Relaxed surfaces of Tm3S4 (Pmmm)

Miller indices refer to the conventional cell with roughly a = 7.7 Å, b = 3.8 Å, c = 5.4 Å. A slab's termination, or an adsorbate's site, needn't be the most stable one. Unless it was free, the lattice is the bulk crystal's, which may come from another functional.

A (001) slab (24 S and 18 Tm atoms), relaxed in r2SCAN+rVV10:
42
Lattice="3.8184 0 0 0 15.4178 0 0 0 31.3277" pbc="T T F"
S 1.909 9.755 7.562
Tm 0 11.563 7.571
S 1.909 13.372 7.562
Tm 1.909 9.447 10.147
Tm 1.909 13.68 10.147
S 0 0.137 10.156
S 0 7.572 10.156
S 0 11.563 10.202
S 0 3.854 10.35
Tm 1.909 1.926 10.616
Tm 1.909 5.783 10.616
S 1.909 9.693 12.83
S 1.909 13.434 12.83
Tm 0 11.563 12.885
S 1.909 1.964 13.135
Tm 0 3.854 13.138
S 1.909 5.745 13.135
Tm 1.909 9.539 15.527
S 0 11.563 15.529
Tm 1.909 13.588 15.527
S 0 0 15.664
S 0 7.709 15.664
Tm 1.909 1.83 15.8
S 0 3.854 15.799
Tm 1.909 5.879 15.8
S 1.909 9.673 18.192
Tm 0 11.563 18.19
S 1.909 13.454 18.192
Tm 0 3.854 18.442
S 1.909 1.984 18.498
S 1.909 5.725 18.498
Tm 1.909 9.635 20.712
Tm 1.909 13.492 20.712
S 0 11.563 20.978
S 0 3.854 21.126
Tm 1.909 1.738 21.18
Tm 1.909 5.971 21.18
S 0 7.845 21.172
S 0 15.281 21.172
S 1.909 2.046 23.765
Tm 0 3.854 23.757
S 1.909 5.663 23.765

A (001) slab (12 S and 9 Tm atoms), relaxed in r2SCAN+rVV10 with the first 7 atoms held:
21
Lattice="3.8184 0 0 0 7.7089 0 0 0 28.6564" pbc="T T F"
S 1.909 1.997 12.993
Tm 0 3.854 12.993
S 1.909 5.712 12.993
S 0 0 15.664
Tm 1.909 1.809 15.664
S 0 3.854 15.664
Tm 1.909 5.9 15.664
S 1.909 2.056 7.697
Tm 0 3.854 7.658
S 1.909 5.653 7.697
Tm 1.909 1.8 10.274
S 0 3.854 10.324
Tm 1.909 5.909 10.274
S 0 0 10.376
S 1.909 1.951 18.326
Tm 0 3.854 18.35
S 1.909 5.758 18.326
Tm 1.909 1.897 20.84
Tm 1.909 5.812 20.84
S 0 3.854 21.133
S 0 0 21.301

A (210) slab (16 S and 12 Tm atoms), relaxed in r2SCAN+rVV10:
28
Lattice="5.3426 0 0 0 10.8512 0 0 0 23.6043" pbc="T T F"
S 0 5.283 7.247
S 0 0.143 7.654
S 2.671 2.731 7.727
Tm 2.671 5.608 7.847
S 2.671 8.181 7.762
Tm 0 2.8 7.88
Tm 2.671 10.748 7.871
Tm 0 0.013 10.437
S 0 2.717 10.438
S 2.671 5.462 10.415
Tm 2.671 8.132 10.418
S 2.671 0.054 10.466
Tm 2.671 2.81 10.542
S 0 8.21 10.499
S 0 0.055 13.105
Tm 2.671 5.455 13.062
S 2.671 8.212 13.138
Tm 2.671 0.133 13.186
S 2.671 2.803 13.19
S 0 5.549 13.166
Tm 0 8.253 13.167
Tm 0 5.465 15.725
Tm 2.671 8.37 15.734
S 2.671 0.084 15.843
Tm 2.671 2.658 15.758
S 2.671 5.535 15.877
S 0 8.123 15.951
S 0 2.983 16.358

A (102) slab (20 S and 15 Tm atoms), relaxed in r2SCAN+rVV10 with the first 14 atoms held:
35
Lattice="3.8184 0 0 0 16.3173 0 0 0 28.5283" pbc="T T F"
S 0 9.908 12.044
Tm 1.909 8.198 12.637
S 1.909 16.179 12.698
S 0 6.266 13.306
Tm 0 14.425 13.306
S 1.909 12.67 13.914
Tm 1.909 4.333 13.976
S 0 2.624 14.568
Tm 1.909 0.914 15.161
S 1.909 8.895 15.222
Tm 0 7.141 15.83
S 0 15.299 15.83
S 1.909 5.386 16.438
Tm 1.909 13.367 16.5
S 1.909 14.41 7.679
Tm 0 12.694 8.257
S 1.909 11.011 8.858
Tm 1.909 2.698 9.177
S 0 0.908 9.442
Tm 1.909 15.473 10.041
S 1.909 7.21 10.204
Tm 0 5.552 10.668
S 0 13.558 10.776
S 1.909 3.727 11.439
Tm 1.909 11.586 11.384
S 0 11.628 17.183
Tm 1.909 9.831 17.553
S 1.909 1.564 17.712
S 0 8.132 18.443
Tm 0 16.118 18.622
Tm 1.909 6.281 18.817
S 1.909 14.384 18.89
S 0 4.73 19.879
Tm 1.909 2.748 19.974
S 0 1.227 20.829
